Relaxed structures: R-3c LaAlO3(11-20) on I41/a CaMoO4(001)

2 cells of LaAlO3(11-20) on 3 of CaMoO4(001), with [1-10-1] along [100]; the film is strained by +3.4% and −2.4% in the plane and −0.5% along its normal. The learned potential PET-MAD placed the film on the substrate, for up to three pairs of terminations. DFT then relaxed up to 6 Å on each side of the interface, with the rest of the substrate held and the rest of the film rigid, and the same atoms of each slab alone.

The interface (28 Al, 21 Ca, 28 La, 21 Mo and 168 O atoms), relaxed in r2SCAN+rVV10:
266
Lattice="5.2092 0 0 0 15.6275 0 0 0 51.2" pbc="T T F"
O 4.327 1.164 6.554
O 0.876 4.057 6.552
O 4.327 6.373 6.554
O 0.876 9.266 6.552
O 4.327 11.582 6.554
O 0.876 14.475 6.552
Mo 5.205 0.004 7.527
Mo 5.205 5.213 7.527
Mo 5.205 10.422 7.527
Ca 2.602 2.605 7.58
Ca 2.602 7.814 7.58
Ca 2.602 13.023 7.58
O 1.283 0.893 8.431
O 3.923 4.317 8.43
O 1.283 6.103 8.431
O 3.923 9.527 8.43
O 1.283 11.312 8.431
O 3.923 14.736 8.43
O 3.955 1.758 9.366
O 1.255 3.451 9.369
O 3.955 6.967 9.366
O 1.255 8.66 9.369
O 3.955 12.176 9.366
O 1.255 13.869 9.369
Ca 2.603 0 10.304
Mo 0 2.604 10.308
Ca 2.603 5.21 10.304
Mo 0 7.814 10.308
Ca 2.603 10.419 10.304
Mo 0 13.023 10.308
O 0.802 1.357 11.28
O 4.406 3.852 11.28
O 0.802 6.566 11.28
O 4.406 9.061 11.28
O 0.802 11.775 11.28
O 4.406 14.27 11.28
O 3.404 1.343 12.189
O 1.805 3.866 12.189
O 3.404 6.552 12.189
O 1.805 9.076 12.189
O 3.404 11.761 12.189
O 1.805 14.285 12.189
Ca 0 0 13.157
Mo 2.605 2.605 13.157
Ca 0 5.209 13.157
Mo 2.605 7.814 13.157
Ca 0 10.418 13.157
Mo 2.605 13.023 13.157
O 1.343 1.805 14.125
O 3.866 3.404 14.125
O 1.343 7.015 14.125
O 3.866 8.613 14.125
O 1.343 12.224 14.125
O 3.866 13.822 14.125
O 3.866 0.799 15.016
O 1.343 4.41 15.016
O 3.866 6.008 15.016
O 1.343 9.619 15.016
O 3.866 11.217 15.016
O 1.343 14.828 15.016
Mo 2.605 0 15.983
Ca 0 2.605 15.983
Mo 2.605 5.209 15.983
Ca 0 7.814 15.983
Mo 2.605 10.418 15.983
Ca 0 13.023 15.983
O 1.805 1.262 16.951
O 3.404 3.947 16.951
O 1.805 6.471 16.951
O 3.404 9.157 16.951
O 1.805 11.68 16.951
O 3.404 14.366 16.951
O 4.41 1.262 17.842
O 0.799 3.947 17.842
O 4.41 6.471 17.842
O 0.799 9.157 17.842
O 4.41 11.68 17.842
O 0.799 14.366 17.842
Mo 0 0 18.81
Ca 2.605 2.605 18.81
Mo 0 5.209 18.81
Ca 2.605 7.814 18.81
Mo 0 10.418 18.81
Ca 2.605 13.023 18.81
O 1.262 0.799 19.778
O 3.947 4.41 19.778
O 1.262 6.008 19.778
O 3.947 9.619 19.778
O 1.262 11.217 19.778
O 3.947 14.828 19.778
O 3.904 12.158 20.6
O 1.237 13.843 20.573
O 3.886 1.853 20.685
O 3.948 6.993 20.703
O 1.352 8.603 20.727
O 1.288 3.405 20.765
Mo 5.198 12.988 21.498
Ca 2.562 0.071 21.648
Mo 0.051 7.765 21.62
Ca 2.676 10.402 21.641
Mo 5.174 2.609 21.663
Ca 2.659 5.159 21.747
O 0.744 11.68 22.441
O 0.676 1.276 22.547
O 4.293 14.117 22.503
O 0.838 6.51 22.601
O 4.524 9.065 22.558
O 4.45 3.876 22.686
O 1.686 14.259 23.291
O 3.316 1.27 23.683
O 3.475 6.437 23.742
O 1.8 3.678 23.957
O 2.914 11.62 24.005
O 1.956 8.653 24.207
Ca 0.35 10.273 24.411
Ca 4.829 15.294 24.388
Ca 0.155 5.3 24.463
Mo 1.9 12.994 24.506
Mo 2.376 2.258 24.875
O 0.254 12.506 24.916
Mo 3.025 7.551 25.065
O 1.201 0.931 25.197
O 4.445 8.643 25.307
O 3.798 2.651 25.998
O 1.791 6.488 26.045
O 2.239 13.919 25.984
O 4.321 6.304 26.408
O 1.327 10.487 26.548
O 1.414 2.878 26.631
O 4.608 14.545 26.572
O 2.867 8.43 27.366
La 0.3 8.39 27.52
La 0.394 0.754 27.596
La 0.324 12.461 27.573
Al 3.088 14.439 27.622
O 2.885 0.701 27.704
Al 2.896 2.676 27.737
Al 2.948 6.415 27.678
Al 2.752 10.378 27.715
La 0.308 4.586 27.767
O 3.09 12.231 27.753
O 2.954 4.572 27.92
O 4.359 10.189 28.705
O 1.52 14.314 28.714
O 4.426 2.583 28.79
O 1.484 6.579 28.812
O 4.111 6.637 29.104
O 1.806 2.594 29.229
O 1.766 10.293 29.198
O 4.094 14.364 29.159
O 0.302 4.581 30.242
O 0.304 12.337 30.166
La 2.945 0.632 30.298
Al 0.336 2.595 30.328
Al 0.316 6.543 30.322
La 2.928 8.455 30.327
Al 0.303 10.386 30.288
La 2.928 12.373 30.272
Al 0.337 14.308 30.278
O 0.353 0.642 30.368
La 2.925 4.564 30.374
O 0.325 8.45 30.446
O 4.092 2.65 31.495
O 1.746 6.439 31.516
O 4.065 10.475 31.464
O 1.772 14.242 31.467
O 1.47 2.68 31.812
O 4.346 6.436 31.774
O 1.457 10.485 31.802
O 4.384 14.255 31.782
O 2.927 0.645 32.867
O 2.927 8.459 32.867
La 0.321 0.644 32.979
Al 2.925 2.598 32.974
La 0.32 4.551 32.969
Al 2.925 6.505 32.974
La 0.321 8.458 32.979
Al 2.925 10.412 32.974
La 0.32 12.364 32.969
Al 2.925 14.319 32.974
O 2.924 4.553 33.082
O 2.924 12.366 33.082
O 4.345 2.524 34.185
O 1.506 6.583 34.186
O 4.345 10.338 34.185
O 1.506 14.396 34.186
O 1.741 2.523 34.425
O 4.11 6.58 34.425
O 1.741 10.337 34.425
O 4.11 14.394 34.425
O 0.322 4.552 35.529
O 0.322 12.366 35.529
La 2.925 0.644 35.631
Al 0.321 2.599 35.636
La 2.925 4.551 35.641
Al 0.321 6.505 35.636
La 2.925 8.457 35.631
Al 0.321 10.412 35.636
La 2.925 12.365 35.641
Al 0.321 14.319 35.636
O 0.319 0.646 35.744
O 0.319 8.459 35.744
O 4.11 2.676 36.848
O 1.741 6.431 36.847
O 4.11 10.49 36.848
O 1.741 14.245 36.847
O 1.506 2.674 37.087
O 4.346 6.43 37.087
O 1.506 10.487 37.087
O 4.346 14.243 37.087
O 2.927 0.645 38.191
O 2.927 8.459 38.191
La 0.321 0.644 38.303
Al 2.925 2.598 38.298
La 0.32 4.551 38.293
Al 2.925 6.505 38.298
La 0.321 8.458 38.303
Al 2.925 10.412 38.298
La 0.32 12.364 38.293
Al 2.925 14.319 38.298
O 2.924 4.553 38.406
O 2.924 12.366 38.406
O 4.403 2.543 39.441
O 1.446 6.566 39.441
O 4.403 10.356 39.441
O 1.446 14.38 39.441
O 1.78 2.545 39.798
O 4.07 6.559 39.798
O 1.78 10.359 39.798
O 4.07 14.372 39.798
La 2.925 0.643 40.945
O 0.323 4.551 40.909
La 2.925 4.551 40.935
La 2.925 8.457 40.945
O 0.323 12.365 40.909
La 2.925 12.365 40.935
O 0.32 0.646 41.034
Al 0.328 2.592 40.963
Al 0.313 6.513 40.962
O 0.32 8.46 41.034
Al 0.328 10.406 40.963
Al 0.313 14.327 40.962
O 4.05 2.632 41.995
O 1.801 6.477 41.993
O 4.05 10.445 41.995
O 1.801 14.291 41.993
O 1.466 2.626 42.592
O 4.384 6.478 42.586
O 1.466 10.44 42.592
O 4.384 14.291 42.586
Al 3.107 2.611 43.504
Al 2.743 6.493 43.503
Al 3.107 10.425 43.504
Al 2.743 14.306 43.503
O 2.928 0.644 43.56
O 2.925 4.555 43.628
O 2.928 8.458 43.56
O 2.925 12.369 43.628
La 0.32 0.642 43.714
La 0.32 4.551 43.738
La 0.32 8.456 43.714
La 0.32 12.364 43.738
O 4.509 2.589 44.634
O 1.337 6.516 44.629
O 4.509 10.402 44.634
O 1.337 14.33 44.629

The strained slab of R-3c LaAlO3(11-20) alone (28 Al, 28 La and 84 O atoms), relaxed in r2SCAN+rVV10:
140
Lattice="5.2092 0 0 0 15.6275 0 0 0 32" pbc="T T F"
O 1.325 2.603 7.004
O 4.517 6.492 7.003
O 1.326 10.416 7.004
O 4.518 14.306 7.003
La 0.317 0.642 7.889
La 0.316 4.548 7.909
La 0.317 8.455 7.889
La 0.317 12.362 7.909
O 2.923 0.641 7.994
O 2.923 8.455 7.995
Al 2.734 2.581 8.12
O 2.921 4.547 8.059
Al 3.109 6.515 8.12
Al 2.734 10.395 8.12
O 2.921 12.362 8.059
Al 3.11 14.328 8.12
O 4.374 2.569 9.036
O 1.469 6.527 9.034
O 4.375 10.383 9.035
O 1.47 14.342 9.035
O 1.797 2.563 9.63
O 4.046 6.53 9.63
O 1.798 10.377 9.631
O 4.046 14.345 9.63
O 0.319 4.548 10.583
O 0.319 12.362 10.583
O 0.316 0.641 10.71
La 2.922 0.641 10.691
Al 0.31 2.602 10.666
La 2.921 4.548 10.678
Al 0.324 6.493 10.667
O 0.316 8.454 10.708
La 2.922 8.455 10.691
Al 0.311 10.416 10.666
La 2.922 12.362 10.678
Al 0.324 14.307 10.667
O 4.064 2.649 11.825
O 1.78 6.449 11.825
O 4.064 10.462 11.825
O 1.78 14.263 11.825
O 1.443 2.651 12.188
O 4.401 6.442 12.188
O 1.443 10.465 12.188
O 4.401 14.255 12.188
O 2.924 0.641 13.231
O 2.924 8.454 13.231
La 0.317 0.64 13.343
Al 2.922 2.594 13.338
La 0.317 4.546 13.333
Al 2.922 6.501 13.338
La 0.317 8.453 13.343
Al 2.922 10.407 13.338
La 0.317 12.36 13.333
Al 2.922 14.315 13.338
O 2.92 4.548 13.447
O 2.92 12.362 13.447
O 4.342 2.52 14.55
O 4.342 10.333 14.55
O 1.502 6.578 14.55
O 1.502 14.392 14.55
O 1.738 2.518 14.789
O 4.107 6.576 14.789
O 1.738 10.332 14.789
O 4.107 14.39 14.789
O 0.319 4.548 15.893
O 0.319 12.361 15.893
La 2.921 0.639 15.995
Al 0.317 2.594 16
La 2.922 4.547 16.005
Al 0.318 6.5 16
La 2.921 8.453 15.995
Al 0.317 10.408 16
La 2.922 12.36 16.005
Al 0.318 14.314 16
O 0.316 0.641 16.108
O 0.316 8.455 16.108
O 4.107 2.671 17.212
O 1.737 6.426 17.212
O 4.107 10.485 17.212
O 1.737 14.24 17.212
O 1.502 2.669 17.451
O 4.342 6.425 17.451
O 1.502 10.483 17.451
O 4.342 14.239 17.451
O 2.924 0.641 18.555
O 2.924 8.454 18.555
La 0.317 0.64 18.667
Al 2.922 2.594 18.662
La 0.317 4.546 18.657
Al 2.922 6.501 18.663
La 0.317 8.453 18.667
Al 2.922 10.407 18.662
La 0.317 12.36 18.657
Al 2.922 14.315 18.663
O 2.92 4.548 18.77
O 2.92 12.362 18.77
O 4.4 2.538 19.805
O 1.443 6.562 19.805
O 4.4 10.352 19.805
O 1.443 14.375 19.805
O 1.777 2.541 20.163
O 4.067 6.554 20.162
O 1.777 10.354 20.163
O 4.067 14.368 20.162
La 2.922 0.639 21.31
Al 0.325 2.587 21.328
O 0.32 4.547 21.274
La 2.922 4.546 21.299
Al 0.31 6.508 21.327
La 2.922 8.453 21.31
Al 0.325 10.401 21.328
O 0.32 12.361 21.274
La 2.922 12.36 21.299
Al 0.31 14.322 21.327
O 0.317 0.641 21.398
O 0.317 8.455 21.398
O 4.046 2.627 22.36
O 1.798 6.472 22.357
O 4.046 10.441 22.36
O 1.798 14.286 22.357
O 1.463 2.622 22.956
O 4.381 6.473 22.95
O 1.463 10.436 22.956
O 4.381 14.287 22.95
O 2.925 0.64 23.924
Al 3.104 2.607 23.868
Al 2.74 6.488 23.867
O 2.925 8.454 23.924
Al 3.104 10.421 23.868
Al 2.74 14.302 23.867
O 2.922 4.55 23.993
O 2.922 12.364 23.993
La 0.317 0.637 24.078
La 0.317 4.546 24.103
La 0.317 8.451 24.078
La 0.317 12.36 24.103
O 4.506 2.584 24.998
O 1.334 6.512 24.993
O 4.506 10.398 24.998
O 1.334 14.325 24.993

The interface (28 Al, 21 Ca, 28 La, 21 Mo and 168 O atoms), relaxed in r2SCAN+rVV10:
266
Lattice="5.2092 0 0 0 15.6275 0 0 0 51.2" pbc="T T F"
O 4.327 1.164 6.533
O 0.876 4.057 6.531
O 4.327 6.373 6.533
O 0.876 9.266 6.531
O 4.327 11.582 6.533
O 0.876 14.475 6.531
Mo 5.205 0.004 7.506
Mo 5.205 5.213 7.506
Mo 5.205 10.422 7.506
Ca 2.602 2.605 7.559
Ca 2.602 7.814 7.559
Ca 2.602 13.023 7.559
O 1.283 0.893 8.41
O 3.923 4.317 8.409
O 1.283 6.103 8.41
O 3.923 9.527 8.409
O 1.283 11.312 8.41
O 3.923 14.736 8.409
O 3.955 1.758 9.345
O 1.255 3.451 9.348
O 3.955 6.967 9.345
O 1.255 8.66 9.348
O 3.955 12.176 9.345
O 1.255 13.869 9.348
Ca 2.603 0 10.283
Mo 0 2.604 10.287
Ca 2.603 5.21 10.283
Mo 0 7.814 10.287
Ca 2.603 10.419 10.283
Mo 0 13.023 10.287
O 0.802 1.357 11.259
O 4.406 3.852 11.259
O 0.802 6.566 11.259
O 4.406 9.061 11.259
O 0.802 11.775 11.259
O 4.406 14.27 11.259
O 3.404 1.343 12.169
O 1.805 3.866 12.169
O 3.404 6.552 12.169
O 1.805 9.076 12.169
O 3.404 11.761 12.169
O 1.805 14.285 12.169
Ca 0 0 13.136
Mo 2.605 2.605 13.136
Ca 0 5.209 13.136
Mo 2.605 7.814 13.136
Ca 0 10.418 13.136
Mo 2.605 13.023 13.136
O 1.343 1.805 14.104
O 3.866 3.404 14.104
O 1.343 7.015 14.104
O 3.866 8.613 14.104
O 1.343 12.224 14.104
O 3.866 13.822 14.104
O 3.866 0.799 14.995
O 1.343 4.41 14.995
O 3.866 6.008 14.995
O 1.343 9.619 14.995
O 3.866 11.217 14.995
O 1.343 14.828 14.995
Mo 2.605 0 15.963
Ca 0 2.605 15.963
Mo 2.605 5.209 15.963
Ca 0 7.814 15.963
Mo 2.605 10.418 15.963
Ca 0 13.023 15.963
O 1.805 1.262 16.93
O 3.404 3.947 16.93
O 1.805 6.471 16.93
O 3.404 9.157 16.93
O 1.805 11.68 16.93
O 3.404 14.366 16.93
O 4.41 1.262 17.821
O 0.799 3.947 17.821
O 4.41 6.471 17.821
O 0.799 9.157 17.821
O 4.41 11.68 17.821
O 0.799 14.366 17.821
Mo 0 0 18.789
Ca 2.605 2.605 18.789
Mo 0 5.209 18.789
Ca 2.605 7.814 18.789
Mo 0 10.418 18.789
Ca 2.605 13.023 18.789
O 1.262 0.799 19.757
O 3.947 4.41 19.757
O 1.262 6.008 19.757
O 3.947 9.619 19.757
O 1.262 11.217 19.757
O 3.947 14.828 19.757
O 3.901 12.152 20.574
O 1.261 13.844 20.558
O 3.888 1.855 20.669
O 1.288 3.405 20.745
O 3.94 6.996 20.685
O 1.347 8.605 20.705
Mo 0.001 12.977 21.457
Ca 2.569 0.074 21.629
Mo 5.176 2.611 21.647
Mo 0.041 7.775 21.598
Ca 2.67 10.397 21.618
Ca 2.651 5.163 21.745
O 0.758 11.682 22.413
O 0.681 1.273 22.526
O 4.513 9.079 22.531
O 4.341 14.122 22.466
O 0.818 6.524 22.587
O 4.455 3.88 22.666
O 1.771 14.287 23.335
O 3.325 1.3 23.673
O 3.435 6.43 23.742
O 1.806 3.694 23.915
O 2.902 11.628 24.037
O 1.953 8.676 24.205
Ca 4.854 15.322 24.339
Ca 0.328 10.295 24.392
Ca 0.145 5.315 24.459
Mo 1.899 13.006 24.54
Mo 2.376 2.288 24.857
O 0.227 12.55 24.858
Mo 3.013 7.564 25.064
O 1.204 0.962 25.186
O 4.467 8.616 25.262
O 3.786 2.68 26.005
O 1.766 6.503 26.068
O 2.159 13.907 26.06
O 4.297 6.294 26.378
O 1.266 10.545 26.511
O 4.566 14.599 26.511
O 1.386 2.946 26.581
O 2.85 8.471 27.262
La 0.275 8.411 27.509
La 0.353 0.799 27.575
La 0.296 12.51 27.561
Al 3.065 14.513 27.593
O 2.833 0.74 27.673
Al 2.852 2.711 27.716
Al 2.936 6.431 27.661
Al 2.707 10.378 27.683
La 0.282 4.617 27.768
O 3.1 12.191 27.759
O 2.936 4.598 27.938
O 4.34 2.584 28.843
O 4.256 10.129 28.808
O 1.541 14.342 28.773
O 1.533 6.626 28.886
O 4.157 6.722 29.002
O 1.717 2.602 29.142
O 1.663 10.232 29.098
O 4.113 14.423 29.066
O 0.262 12.348 30.114
O 0.259 4.607 30.214
La 2.907 0.651 30.281
Al 0.323 2.613 30.319
Al 0.259 6.569 30.32
La 2.9 8.482 30.32
Al 0.295 10.391 30.283
La 2.898 12.382 30.271
Al 0.277 14.326 30.267
O 0.325 0.66 30.386
La 2.878 4.576 30.387
O 0.307 8.458 30.507
O 4.198 2.67 31.632
O 4.141 6.431 31.606
O 4.193 10.504 31.624
O 1.592 10.551 31.631
O 1.589 14.246 31.608
O 4.195 14.239 31.619
O 1.584 2.731 31.66
O 1.548 6.425 31.681
O 2.893 0.66 32.864
O 2.893 8.474 32.864
La 0.287 0.661 32.976
Al 2.891 2.613 32.971
La 0.286 4.568 32.966
Al 2.892 6.521 32.971
La 0.287 8.475 32.976
Al 2.891 10.427 32.971
La 0.286 12.382 32.966
Al 2.892 14.335 32.971
O 2.89 4.566 33.079
O 2.89 12.38 33.079
O 1.472 2.536 34.183
O 4.311 6.595 34.182
O 1.472 10.35 34.183
O 4.311 14.409 34.182
O 4.076 2.538 34.422
O 1.707 6.596 34.422
O 4.076 10.352 34.422
O 1.707 14.41 34.422
O 0.289 4.567 35.526
O 0.289 12.381 35.526
La 2.891 0.661 35.628
Al 0.287 2.614 35.633
La 2.891 4.568 35.638
Al 0.287 6.52 35.633
La 2.891 8.475 35.628
Al 0.287 10.428 35.633
La 2.891 12.382 35.638
Al 0.287 14.334 35.633
O 0.285 0.659 35.741
O 0.285 8.473 35.741
O 1.707 2.688 36.844
O 4.077 6.443 36.845
O 1.707 10.502 36.844
O 4.077 14.257 36.845
O 4.312 2.689 37.084
O 1.472 6.445 37.084
O 4.312 10.503 37.084
O 1.472 14.259 37.084
O 2.893 0.66 38.188
O 2.893 8.474 38.188
La 0.287 0.661 38.3
Al 2.891 2.613 38.295
La 0.286 4.568 38.29
Al 2.892 6.521 38.295
La 0.287 8.475 38.3
Al 2.891 10.427 38.295
La 0.286 12.382 38.29
Al 2.892 14.335 38.295
O 2.89 4.566 38.403
O 2.89 12.38 38.403
O 4.246 2.515 39.567
O 1.538 6.614 39.569
O 4.246 10.329 39.567
O 1.538 14.428 39.569
O 1.63 2.55 39.676
O 4.155 6.582 39.673
O 1.63 10.364 39.676
O 4.155 14.395 39.673
La 2.891 0.662 40.939
O 0.287 4.566 40.876
La 2.891 4.571 40.946
La 2.891 8.476 40.939
O 0.287 12.379 40.876
La 2.891 12.385 40.946
Al 0.27 2.606 40.965
Al 0.302 6.528 40.965
Al 0.27 10.42 40.965
Al 0.302 14.342 40.965
O 0.29 0.661 41.067
O 0.29 8.474 41.067
O 4.043 2.673 42.055
O 1.736 6.455 42.056
O 4.043 10.486 42.055
O 1.736 14.268 42.056
O 1.466 2.658 42.549
O 4.313 6.475 42.538
O 1.466 10.472 42.549
O 4.313 14.289 42.538
Al 3.083 2.634 43.536
Al 2.698 6.504 43.535
Al 3.083 10.448 43.536
Al 2.698 14.318 43.535
O 2.892 0.656 43.573
O 2.892 8.469 43.573
La 0.285 0.663 43.706
La 0.286 4.572 43.737
O 2.893 4.569 43.69
La 0.285 8.476 43.706
La 0.286 12.386 43.737
O 2.893 12.383 43.69
O 4.501 2.594 44.655
O 1.274 6.54 44.652
O 4.501 10.408 44.655
O 1.274 14.354 44.652

The strained slab of R-3c LaAlO3(11-20) alone (28 Al, 28 La and 84 O atoms), relaxed in r2SCAN+rVV10:
140
Lattice="5.2092 0 0 0 15.6275 0 0 0 32" pbc="T T F"
O 1.267 2.627 6.979
O 4.51 6.5 6.979
O 1.268 10.441 6.979
O 4.51 14.314 6.979
La 0.284 0.658 7.885
O 2.89 0.658 7.936
La 0.284 4.565 7.913
La 0.284 8.472 7.885
O 2.89 8.471 7.937
La 0.284 12.378 7.913
O 2.888 4.564 8.043
O 2.888 12.378 8.044
Al 2.691 2.592 8.086
Al 3.086 6.536 8.086
Al 2.691 10.406 8.086
Al 3.087 14.35 8.086
O 4.308 2.57 9.076
O 1.469 6.56 9.074
O 4.308 10.383 9.075
O 1.469 14.374 9.074
O 1.738 2.549 9.567
O 4.039 6.575 9.568
O 1.738 10.363 9.568
O 4.039 14.39 9.568
O 0.287 4.564 10.549
O 0.287 12.378 10.549
O 0.283 0.657 10.739
La 2.889 0.658 10.68
Al 0.304 2.619 10.662
La 2.889 4.564 10.682
Al 0.265 6.509 10.662
O 0.283 8.47 10.739
La 2.889 8.472 10.68
Al 0.304 10.433 10.662
La 2.889 12.378 10.682
Al 0.265 14.322 10.662
O 4.151 2.673 11.947
O 1.628 6.457 11.947
O 4.151 10.487 11.947
O 1.628 14.271 11.947
O 1.538 2.704 12.057
O 4.241 6.419 12.057
O 1.538 10.518 12.057
O 4.241 14.233 12.057
O 2.891 0.657 13.231
O 2.891 8.47 13.231
La 0.285 0.657 13.343
Al 2.889 2.61 13.338
La 0.284 4.565 13.333
Al 2.89 6.517 13.338
La 0.285 8.471 13.343
Al 2.889 10.424 13.338
La 0.284 12.379 13.333
Al 2.89 14.331 13.338
O 2.888 4.563 13.446
O 2.888 12.377 13.446
O 1.47 2.533 14.55
O 4.309 6.591 14.55
O 1.47 10.347 14.55
O 4.309 14.405 14.55
O 4.074 2.535 14.789
O 1.705 6.593 14.789
O 4.074 10.349 14.789
O 1.705 14.406 14.789
O 0.287 4.563 15.893
O 0.287 12.377 15.893
La 2.889 0.658 15.995
Al 0.285 2.611 16
La 2.889 4.564 16.005
Al 0.285 6.517 16
La 2.889 8.472 15.995
Al 0.285 10.424 16
La 2.889 12.378 16.005
Al 0.285 14.331 16
O 0.283 0.656 16.108
O 0.283 8.47 16.108
O 1.705 2.685 17.212
O 4.075 6.44 17.212
O 1.705 10.498 17.212
O 4.075 14.253 17.212
O 4.31 2.686 17.451
O 1.47 6.442 17.451
O 4.31 10.5 17.451
O 1.47 14.256 17.451
O 2.891 0.657 18.555
O 2.891 8.47 18.555
La 0.285 0.657 18.667
Al 2.889 2.61 18.662
La 0.284 4.565 18.657
Al 2.89 6.517 18.662
La 0.285 8.471 18.667
Al 2.889 10.424 18.662
La 0.284 12.379 18.657
Al 2.89 14.331 18.662
O 2.888 4.563 18.77
O 2.888 12.377 18.77
O 4.244 2.512 19.934
O 1.537 6.611 19.936
O 4.244 10.326 19.934
O 1.537 14.424 19.936
O 1.628 2.547 20.043
O 4.153 6.578 20.04
O 1.628 10.36 20.043
O 4.153 14.392 20.04
O 0.285 4.562 21.243
O 0.285 12.376 21.243
La 2.889 0.659 21.306
Al 0.268 2.602 21.332
La 2.889 4.568 21.314
Al 0.3 6.525 21.332
La 2.889 8.473 21.306
Al 0.268 10.416 21.332
La 2.889 12.381 21.314
Al 0.3 14.338 21.332
O 0.288 0.657 21.435
O 0.288 8.471 21.435
O 4.041 2.669 22.422
O 1.734 6.451 22.423
O 4.041 10.483 22.422
O 1.734 14.265 22.423
O 1.464 2.654 22.916
O 4.311 6.472 22.905
O 1.464 10.468 22.916
O 4.311 14.286 22.905
O 2.89 0.652 23.94
Al 3.081 2.63 23.903
Al 2.696 6.501 23.902
O 2.89 8.466 23.94
Al 3.081 10.444 23.903
Al 2.696 14.314 23.902
La 0.283 0.659 24.073
La 0.284 4.569 24.105
O 2.892 4.565 24.057
La 0.283 8.473 24.073
La 0.284 12.383 24.105
O 2.892 12.379 24.057
O 4.499 2.591 25.022
O 1.272 6.537 25.019
O 4.499 10.405 25.022
O 1.272 14.351 25.019
